Relaxed structures: P6222 NbSi2(0001) on Fm-3m Cu(111)

4 cells of NbSi2(0001) on 13 of Cu(111), with [2-1-10] along [3-41]; the film is strained by −4.9% and −4.9% in the plane and +2.3% along its normal. The learned potential PET-MAD placed the film on the substrate, for up to three pairs of terminations. DFT then relaxed up to 6 Å on each side of the interface, with the rest of the substrate held and the rest of the film rigid, and the same atoms of each slab alone.

The interface (78 Cu, 24 Nb and 48 Si atoms), relaxed in r2SCAN+rVV10:
150
Lattice="-2.5239 8.7432 0 -6.3098 -6.5574 0 0 0 38.4" pbc="T T F"
Cu -6.309 -3.648 7.403
Cu -3.785 -3.648 7.403
Cu -7.571 -1.462 7.403
Cu -5.047 -1.462 7.403
Cu -2.523 -1.462 7.403
Cu -6.309 0.724 7.403
Cu -3.785 0.724 7.403
Cu -1.261 0.724 7.403
Cu -7.571 2.909 7.403
Cu -5.047 2.909 7.403
Cu -2.523 2.909 7.403
Cu -3.785 5.095 7.403
Cu -2.523 7.281 7.403
Cu -6.31 -5.106 9.43
Cu -5.048 -2.92 9.43
Cu -6.31 -0.734 9.43
Cu -3.786 -0.734 9.43
Cu -1.262 -0.734 9.43
Cu -7.572 1.452 9.43
Cu -5.048 1.452 9.43
Cu -2.524 1.452 9.43
Cu -6.31 3.638 9.43
Cu -3.786 3.638 9.43
Cu -1.262 3.638 9.43
Cu -5.048 5.823 9.43
Cu -2.524 5.823 9.43
Cu -5.043 -4.369 11.463
Cu -6.305 -2.184 11.463
Cu -3.781 -2.184 11.463
Cu -7.567 0.002 11.463
Cu -5.043 0.002 11.463
Cu -2.519 0.002 11.463
Cu -8.829 2.188 11.463
Cu -6.305 2.188 11.463
Cu -3.781 2.188 11.463
Cu -1.257 2.188 11.463
Cu -5.043 4.374 11.463
Cu -2.519 4.374 11.463
Cu -3.781 6.559 11.463
Cu -6.297 -3.628 13.526
Cu -3.777 -3.63 13.508
Cu -7.573 -1.453 13.509
Cu -5.04 -1.443 13.507
Cu -2.531 -1.425 13.502
Cu -6.314 0.746 13.519
Cu -3.797 0.742 13.532
Cu -1.261 0.741 13.519
Cu -7.591 2.911 13.498
Cu -5.049 2.922 13.501
Cu -2.5 2.913 13.502
Cu -3.783 5.109 13.507
Cu -2.523 7.285 13.525
Cu -6.306 -0.713 15.517
Cu -6.374 3.639 15.502
Cu -3.734 3.609 15.501
Cu -5.024 5.917 15.513
Cu -6.309 -5.067 15.575
Cu -4.999 -2.88 15.567
Cu -3.798 -0.697 15.607
Cu -1.253 -0.716 15.553
Cu -7.585 1.466 15.592
Cu -5.08 1.508 15.591
Cu -2.54 1.461 15.576
Cu -1.242 3.661 15.579
Cu -2.527 5.803 15.59
Cu -5.053 4.387 17.289
Cu -6.267 -2.136 17.561
Cu -7.535 -0.019 17.573
Cu -5.104 0.04 17.601
Cu -2.483 -0.023 17.604
Cu -0.044 0.05 17.586
Cu -1.325 2.165 17.578
Cu -5.038 -4.214 17.71
Cu -3.637 -2.151 17.737
Cu -3.95 2.176 17.75
Cu -6.449 2.321 17.727
Cu -2.549 4.235 17.707
Cu -3.664 6.459 17.731
Si -6.316 -0.749 19.663
Si -1.269 0.749 19.671
Si -5.625 1.819 19.847
Nb -5.045 4.373 19.76
Si -5.065 -5.165 19.864
Nb -6.943 -3.279 19.911
Si -4.496 -2.531 19.896
Si -1.953 -1.819 19.858
Nb -3.79 -0.001 19.916
Nb -8.206 1.094 19.902
Si -3.078 2.528 19.903
Si -2.505 5.168 19.871
Nb -4.734 -3.83 22.142
Si -6.665 -1.974 22.106
Si -4.071 -1.309 22.116
Nb -1.58 -0.545 22.098
Nb -5.995 0.545 22.093
Si -3.504 1.306 22.118
Si -0.91 1.973 22.108
Si -7.923 2.395 22.103
Si -5.326 3.086 22.061
Nb -2.841 3.83 22.144
Si -4.773 5.655 22.063
Si -2.176 6.35 22.105
Si -6.01 -4.23 24.346
Si -3.456 -3.421 24.348
Nb -5.364 -1.64 24.347
Si -2.851 -0.949 24.334
Si -0.305 -0.147 24.336
Si -7.268 0.146 24.336
Si -4.724 0.947 24.332
Nb -2.211 1.639 24.347
Nb -6.623 2.731 24.335
Si -4.119 3.419 24.349
Si -1.563 4.229 24.346
Nb -3.475 6.012 24.336
Si -5.096 -5.121 26.579
Nb -6.942 -3.279 26.578
Si -4.369 -2.531 26.574
Si -1.941 -1.842 26.579
Si -6.358 -0.75 26.579
Nb -3.787 -0.001 26.578
Si -1.214 0.748 26.574
Nb -8.204 1.092 26.578
Si -5.631 1.84 26.574
Si -3.203 2.529 26.579
Nb -5.049 4.371 26.578
Si -2.476 5.119 26.574
Nb -4.737 -3.823 28.789
Si -6.664 -1.963 28.814
Si -4.072 -1.313 28.811
Nb -1.582 -0.544 28.789
Nb -5.999 0.549 28.789
Si -3.509 1.316 28.814
Si -0.918 1.965 28.811
Si -7.926 2.409 28.814
Si -5.335 3.058 28.811
Nb -2.844 3.827 28.789
Si -4.771 5.688 28.814
Si -2.18 6.337 28.811
Nb -5.363 -1.638 31.017
Nb -2.209 1.641 31.017
Nb -6.625 2.734 31.017
Nb -3.47 6.012 31.017
Si -6.023 -4.191 31.056
Si -3.448 -3.454 31.056
Si -2.868 -0.913 31.056
Si -0.293 -0.176 31.056
Si -7.285 0.18 31.056
Si -4.71 0.917 31.056
Si -4.13 3.459 31.056
Si -1.555 4.196 31.056

The strained slab of P6222 NbSi2(0001) alone (24 Nb and 48 Si atoms), relaxed in r2SCAN+rVV10:
72
Lattice="-2.5239 8.7432 0 -6.3098 -6.5574 0 0 0 25.6" pbc="T T F"
Si -5.016 -5.085 7.182
Nb -6.929 -3.304 7.229
Si -4.431 -2.577 7.182
Si -1.897 -1.765 7.173
Si -6.304 -0.715 7.185
Nb -3.804 0.013 7.229
Si -1.285 0.669 7.173
Nb -8.207 1.076 7.228
Si -5.709 1.803 7.185
Si -3.139 2.597 7.175
Nb -5.043 4.384 7.228
Si -2.52 5.039 7.175
Si -6.666 -1.993 9.419
Si -4.066 -1.294 9.419
Si -3.512 1.292 9.421
Si -0.91 1.978 9.422
Si -7.929 2.379 9.419
Si -5.326 3.078 9.419
Si -4.772 5.664 9.422
Si -2.173 6.351 9.421
Nb -4.734 -3.83 9.477
Nb -1.581 -0.55 9.484
Nb -5.998 0.543 9.476
Nb -2.841 3.821 9.483
Si -6.011 -4.232 11.685
Si -3.457 -3.426 11.685
Nb -5.365 -1.643 11.668
Si -2.858 -0.954 11.688
Si -0.3 -0.148 11.686
Si -7.273 0.139 11.686
Si -4.719 0.945 11.684
Nb -2.21 1.635 11.668
Nb -6.627 2.728 11.668
Si -4.119 3.418 11.687
Si -1.562 4.224 11.687
Nb -3.472 6.007 11.668
Si -5.097 -5.124 13.916
Nb -6.943 -3.283 13.915
Si -4.37 -2.534 13.911
Si -1.942 -1.846 13.916
Si -6.359 -0.753 13.916
Nb -3.788 -0.004 13.915
Si -1.215 0.744 13.911
Nb -8.205 1.089 13.915
Si -5.632 1.837 13.911
Si -3.204 2.526 13.916
Nb -5.05 4.368 13.915
Si -2.477 5.116 13.911
Nb -4.738 -3.826 16.126
Si -4.074 -1.317 16.148
Nb -1.583 -0.548 16.126
Nb -6 0.545 16.126
Si -0.919 1.962 16.148
Si -5.335 3.055 16.148
Nb -2.845 3.824 16.126
Si -2.18 6.334 16.148
Si -6.665 -1.966 16.151
Si -3.51 1.313 16.151
Si -7.927 2.406 16.151
Si -4.772 5.684 16.151
Si -6.024 -4.195 18.393
Si -3.449 -3.458 18.393
Nb -5.364 -1.641 18.354
Si -2.869 -0.916 18.393
Si -0.294 -0.179 18.393
Si -7.286 0.177 18.393
Si -4.711 0.914 18.393
Nb -2.209 1.638 18.354
Nb -6.626 2.73 18.354
Si -4.131 3.456 18.393
Si -1.556 4.192 18.393
Nb -3.471 6.009 18.354
